Relaxed surfaces of CaFeSnP3O12 (R3c)

Miller indices refer to the conventional cell with roughly a = 8.6 Å, c = 22.0 Å. A slab's termination, or an adsorbate's site, needn't be the most stable one. Unless it was free, the lattice is the bulk crystal's, which may come from another functional.

A (10-14) slab (6 Ca, 6 Fe, 72 O, 18 P and 6 Sn atoms), relaxed in r2SCAN+U with the first 40 atoms held:
108
Lattice="8.6395 0 0 0 12.3808 0 0 0 28.1352" pbc="T T F"
O 4.932 0.079 11.763
O 3.708 6.27 11.763
O 0.646 0.305 11.941
O 7.993 6.495 11.941
O 0.743 2.711 12.113
O 7.897 8.901 12.113
Sn 0 4.56 12.25
Sn 0 10.75 12.25
O 2.797 1.35 12.697
O 5.843 7.541 12.697
P 1.274 1.443 12.798
P 7.365 7.633 12.798
O 6.907 4.092 13.128
O 1.732 10.282 13.128
O 5.231 2.204 13.325
O 3.409 8.395 13.325
O 0.99 5.128 13.89
O 7.65 11.319 13.89
Ca 4.32 0.161 14.024
Ca 4.32 6.351 14.024
P 6.108 3.197 14.088
P 2.531 9.388 14.088
O 0.883 1.321 14.254
O 7.756 7.511 14.254
O 5.189 4.219 14.818
O 3.451 10.409 14.818
O 6.966 2.424 15.065
O 1.674 8.615 15.065
P 1.257 4.975 15.395
P 7.383 11.166 15.395
O 2.805 5.121 15.481
O 5.835 11.312 15.481
Fe 0 1.882 15.893
Fe 0 8.073 15.893
O 0.791 3.657 15.971
O 7.849 9.847 15.971
O 0.612 6.108 16.194
O 8.028 12.298 16.194
O 3.673 0.143 16.372
O 4.966 6.334 16.372
O 3.916 0.114 7.724
O 3.89 2.677 7.696
O 4.724 6.304 7.724
O 4.75 8.868 7.696
O 1.755 1.332 8.163
O 6.607 4.073 8.207
O 6.885 7.523 8.163
O 2.033 10.264 8.207
P 3.241 1.39 8.38
P 5.399 7.58 8.38
Sn 4.636 4.388 8.459
Sn 4.004 10.578 8.459
O 7.456 1.985 9.462
O 3.181 5.072 9.544
O 1.184 8.175 9.462
O 5.459 11.263 9.544
Ca 0.306 0.421 9.626
P 6.91 3.355 9.586
Ca 8.335 6.612 9.626
P 1.73 9.546 9.586
O 3.542 1.424 9.881
O 5.097 7.615 9.881
O 5.466 3.376 10.212
O 3.174 9.567 10.212
O 7.814 4.355 10.33
O 0.826 10.545 10.33
P 2.961 5.132 11.088
O 1.444 5.378 11.093
P 5.679 11.322 11.088
O 7.195 11.568 11.093
Fe 4.226 2.114 11.57
Fe 4.413 8.305 11.57
O 3.345 3.83 11.759
O 5.295 10.02 11.759
O 3.463 2.566 16.196
O 5.177 8.756 16.196
Sn 4.261 4.382 16.721
Sn 4.379 10.572 16.721
O 1.502 1.176 17.043
O 7.137 7.367 17.043
P 3.002 1.37 17.058
P 5.638 7.56 17.058
O 5.775 3.485 17.552
O 2.865 9.674 17.551
O 7.802 2.054 17.729
O 0.837 8.244 17.729
O 3.262 5.007 18.326
O 5.377 11.197 18.326
O 3.475 1.552 18.486
P 6.955 3.105 18.476
O 5.164 7.742 18.486
P 1.685 9.295 18.476
Ca 0.468 6.012 18.603
Ca 8.173 12.203 18.603
O 7.714 4.32 18.895
O 0.927 10.51 18.895
O 6.344 2.29 19.659
O 2.296 8.48 19.659
P 3.233 4.99 19.926
P 5.407 11.18 19.926
Fe 4.54 1.891 19.978
Fe 4.1 8.082 19.978
O 1.776 5.16 20.244
O 6.864 11.35 20.243
O 4.586 0.02 20.444
O 3.872 3.664 20.407
O 4.054 6.211 20.443
O 4.768 9.854 20.407

A (11-20) slab (6 Ca, 6 Fe, 72 O, 18 P and 6 Sn atoms), relaxed in r2SCAN+U with the first 46 atoms held:
108
Lattice="8.8682 0 0 0.4515 12.3726 0 0 0 29.2685" pbc="T T F"
O 1.368 1.14 11.837
O 7.592 5.009 11.83
O 3.701 8.485 11.988
O 5.698 10.081 12.047
P 9.14 9.222 12.103
P 4.706 9.222 12.846
O 1.264 10.081 12.902
O 8.135 8.485 12.96
O 5.802 1.14 13.111
O 3.158 5.009 13.119
P 1.271 1.236 13.36
P 7.673 4.86 13.377
O 0.314 4.959 13.645
O 5.432 8.202 13.723
O 8.679 1.167 13.751
O 7.049 3.564 13.844
O 4.013 10.27 13.765
O 2.002 2.478 13.891
O 2.086 0.067 13.988
O 6.915 6.021 14.022
Ca 4.433 -0.001 14.634
Fe 7.062 1.788 14.634
Sn 1.932 4.331 14.634
Ca 4.658 6.185 14.634
Fe 7.288 7.974 14.634
Sn 2.158 10.517 14.634
O 7.141 12.208 15.246
O 2.312 6.254 15.281
O 2.228 8.664 15.377
O 7.274 9.75 15.425
O 5.206 2.016 15.545
O 3.788 4.084 15.503
O 8.905 7.353 15.518
O 0.54 11.145 15.624
P 1.496 7.422 15.908
P 7.899 11.047 15.891
O 3.384 11.196 16.149
O 6.028 7.326 16.157
O 7.909 2.299 16.308
P 4.48 3.036 16.423
O 1.038 3.895 16.367
P 8.914 3.036 17.165
O 5.472 3.895 17.222
O 3.475 2.299 17.28
O 1.594 7.326 17.431
O 7.818 11.196 17.439
O 0.314 3.382 7.273
O 6.098 7.576 7.472
O 3.238 11.025 7.45
P 8.796 2.771 8.543
O 7.841 1.596 8.683
P 5.947 7.471 8.914
P 3.468 11.006 8.891
O 5.022 11.05 9.255
O 1.176 2.281 9.4
O 8.169 3.979 9.489
O 6.716 6.18 9.521
O 4.509 7.413 9.476
O 2.837 9.759 9.619
O 6.772 8.576 9.737
O 2.791 12.213 9.653
Ca 0.024 0.2 10.06
Ca 9.028 6.128 10.286
Fe 2.977 8.067 10.338
Sn 6.524 10.443 10.348
Fe 2.611 1.65 10.413
Sn 6.406 4.359 10.355
O 2.446 5.944 10.844
O 6.564 0.042 10.912
O 6.242 2.503 11.048
O 2.919 3.473 11.103
O 8.457 10.28 11.128
O 4.24 0.968 11.201
O 0.985 8.184 11.192
O 4.799 5.108 11.296
P 5.686 1.171 11.571
P 3.286 4.858 11.551
P 5.91 7.357 17.697
P 3.512 11.044 17.718
O 5.025 11.296 17.972
O 0.759 1.997 18.076
O 8.231 4.094 18.14
O 4.464 7.15 18.066
O 6.463 8.69 18.223
O 3.149 9.658 18.165
O 6.789 6.229 18.357
O 2.671 12.129 18.425
Fe 2.751 1.881 18.93
Sn 6.298 4.257 18.92
Fe 2.837 7.836 18.855
Sn 6.631 10.546 18.913
Ca 9.253 12.314 18.983
Ca 0.25 6.385 19.209
O 6.546 2.388 19.528
O 2.61 3.573 19.649
O 2.565 6.027 19.618
O 6.942 12.365 19.749
O 4.283 1.227 19.792
O 8.395 10.164 19.777
O 1.403 8.468 19.868
O 4.796 4.862 20.014
P 5.721 1.285 20.354
P 3.242 4.818 20.378
O 8.069 7.782 20.586
P 9.023 8.958 20.725
O 5.872 1.393 21.796
O 3.013 4.836 21.819
O 0.541 9.569 21.994

A (01-12) slab (4 Ca, 4 Fe, 48 O, 12 P and 4 Sn atoms), relaxed in r2SCAN+U with the first 26 atoms held:
72
Lattice="8.6395 0 0 0 8.8682 0 0 0 27.3926" pbc="T T F"
O 3.451 4.013 11.595
O 0.869 8.447 11.595
Sn 4.32 2.158 11.842
Sn 0 6.592 11.842
P 7.383 3.465 12.371
P 5.577 7.899 12.371
O 5.309 0.54 12.47
O 5.835 3.384 12.52
O 7.65 4.974 12.47
O 7.124 7.818 12.52
O 8.028 2.707 13.532
O 4.932 7.141 13.532
Ca 0 0.45 13.696
Ca 4.32 4.884 13.696
O 3.673 2.537 13.764
O 0.646 6.971 13.764
O 1.523 1.82 14.837
O 2.797 6.254 14.837
O 3.436 0.263 14.864
P 3.046 1.722 14.933
O 0.883 4.697 14.864
P 1.274 6.156 14.933
Fe 0 3.08 15.485
Fe 4.32 7.514 15.485
O 7.729 1.224 15.713
O 5.231 5.658 15.713
O 4.785 1.836 7.512
O 7.812 6.566 7.482
Ca 8.007 8.556 8.361
O 7.113 1.718 8.61
P 5.543 1.405 8.684
P 7.315 5.825 8.691
O 7.791 4.389 8.767
O 5.794 5.892 8.832
O 5.598 8.689 8.867
Fe 8.564 2.821 9.413
Fe 4.454 7.138 9.401
O 0.921 1.001 9.539
O 3.244 5.586 9.581
O 1.614 3.697 9.874
O 7.958 6.665 9.925
O 2.797 8.256 9.863
O 5.063 2.035 10.028
P 1.838 0.305 10.572
P 2.492 4.721 10.562
O 7.835 2.739 11.141
O 5.112 7.151 11.166
O 2.521 1.309 11.522
O 1.695 5.611 11.569
O 6.942 3.908 15.988
O 5.913 8.44 16.008
O 3.533 2.547 16.133
O 0.779 6.994 16.116
P 6.16 4.95 16.724
P 6.824 0.53 16.752
O 0.805 3.243 17.267
O 3.557 7.519 17.458
O 6.035 1.584 17.581
O 7.004 5.915 17.592
O 5.22 4.264 17.827
O 7.618 8.622 17.835
Sn 4.273 2.43 17.896
Sn 0.101 6.973 17.915
O 1.283 5.428 18.524
P 1.201 3.791 18.624
O 3.425 0.888 18.747
O 1.441 8.274 18.65
P 2.994 8.279 18.705
O 2.821 3.569 18.784
Ca 3.703 5.643 18.911
O 0.464 3.374 19.814
O 3.485 7.548 19.928

A (11-26) slab (8 Ca, 8 Fe, 96 O, 24 P and 8 Sn atoms), relaxed in r2SCAN+U with the first 56 atoms held:
144
Lattice="12.3808 0 0 -6.0287 13.6958 0 0 0 27.8716" pbc="T T F"
P 5.46 0.014 11.701
P 3.682 4.021 11.712
O 3.196 9.737 11.845
O 1.835 7.604 11.956
O 0.79 9.884 11.976
O 7.997 2.408 12.087
O 2.689 5.099 12.15
O -0.423 12.218 12.12
O 3.071 13.422 12.147
O -0.577 2.627 12.398
O 1.806 0.737 12.659
O 4.577 3.576 12.879
O 8.026 4.723 12.942
O 5.614 0.754 13.038
O 4.866 11.821 12.956
O 6.755 7.045 13.135
O 5.768 9.35 13.1
P 8.118 3.249 13.339
O 4.304 7.286 13.288
P 3.844 12.927 13.35
O 0.564 5.887 13.531
O -1.325 10.176 13.519
Fe 2.529 6.563 13.618
Fe 8.72 6.563 13.618
P 5.622 7.914 13.683
O -1.887 5.79 13.799
O -3.119 8.415 13.86
O 10.767 0.298 14
Ca 0.807 11.255 13.988
Ca 6.998 11.255 13.988
P 1.928 0.838 14.163
O 9.386 2.968 14.159
Sn 5.045 2.221 14.27
Sn 11.235 2.221 14.27
O 6.98 2.932 14.353
O 2.851 12.343 14.356
P -0.568 5.535 14.496
P -2.347 9.542 14.507
O 3.196 1.562 14.64
O 0.79 1.709 14.771
O -4.193 13.125 14.752
O -0.423 4.043 14.915
O 3.071 5.247 14.943
O 1.968 7.929 14.883
O -3.339 10.62 14.945
O 5.775 8.148 15.193
O 8.158 6.258 15.454
O -1.452 9.097 15.674
O 1.997 10.244 15.737
O 4.866 3.646 15.752
O -0.415 6.275 15.834
O 5.768 1.175 15.896
O 0.726 12.566 15.93
P 3.844 4.752 16.145
P 2.09 8.77 16.134
O -1.725 12.807 16.083
O -0.587 11.608 7.283
O 0.532 9.391 7.638
O -2.021 9.539 7.766
O 4.531 12.807 7.815
O 6.744 8.83 7.878
P -0.703 10.275 7.991
O 4.182 8.787 8.079
Fe 2.373 9.398 8.233
Fe -3.804 9.088 8.438
O 2.501 11.317 8.415
P 5.542 8.396 8.775
Ca 0.511 12.757 8.829
P 3.549 12.37 8.857
O 5.643 6.967 9.203
O 9.041 7.485 9.233
O 2.644 13.561 9.295
Ca 5.999 13.587 9.345
O -4.157 10.687 9.38
O -0.563 10.728 9.543
O 1.848 8.876 9.903
O -4.282 13.044 10.046
O 5.666 9.275 10.066
O 4.395 11.897 10.089
O 0.525 1.652 10.331
O -0.635 3.879 10.262
O 10.477 1.624 10.448
O -1.184 6.816 10.457
P -2.548 7.414 10.588
P -4.174 11.596 10.593
O 6.636 0.357 10.748
O 4.669 4.584 10.705
O 4.19 0.292 10.918
Fe 8.618 1.037 10.947
P -0.673 2.518 10.866
Fe 2.374 1.096 10.953
O -2.407 8.921 10.996
O 2.875 2.864 11.084
Ca 6.482 5.865 11.112
Ca 0.484 5.612 11.271
P 1.93 8.995 11.421
O 8.861 6.731 11.541
Sn -1.205 10.396 11.482
Sn 5.029 10.433 11.488
O 6.945 11.351 11.476
O -2.965 11.463 11.506
O 11.084 1.992 16.3
O 4.551 11.063 16.333
O 7.01 11.079 16.39
Fe 2.791 11.929 16.516
Fe -3.428 11.955 16.52
P -0.409 13.438 16.457
Ca 6.999 3.205 16.776
O 4.757 5.801 16.846
Ca 1.079 2.887 16.937
O 3.383 8.43 16.897
P 8.277 6.271 16.988
Sn 5.287 7.693 17.02
Sn -0.99 7.785 17.045
O 2.849 4.177 17.122
O 0.926 8.412 17.101
O 8.689 1.901 17.163
P 5.756 10.811 17.242
O 4.052 13.504 17.172
P 10.065 1.37 17.29
O -2.744 6.903 17.408
O 8.157 4.872 17.53
O 7.139 7.159 17.565
O -4.24 13.163 17.699
O 5.756 9.397 17.844
O -2.193 11.162 17.971
O -0.366 13.658 17.989
O 2.162 11.749 18.241
O 5.734 11.651 18.529
O 10.785 1.562 18.677
O 1.861 1.734 18.667
O -1.229 8.897 18.663
P 1.882 0.271 19.015
P -2.321 9.945 19.068
O -3.688 9.47 19.229
Sn 5.051 13.333 19.215
Sn -1.13 12.455 19.386
P 2.155 11.928 19.799
O -2.842 13.528 19.777
O -5.423 13.626 19.888
O 3.284 13.073 20.068
O 0.753 12.595 20.154
O -1.634 10.742 20.262
O 2.441 10.703 20.542
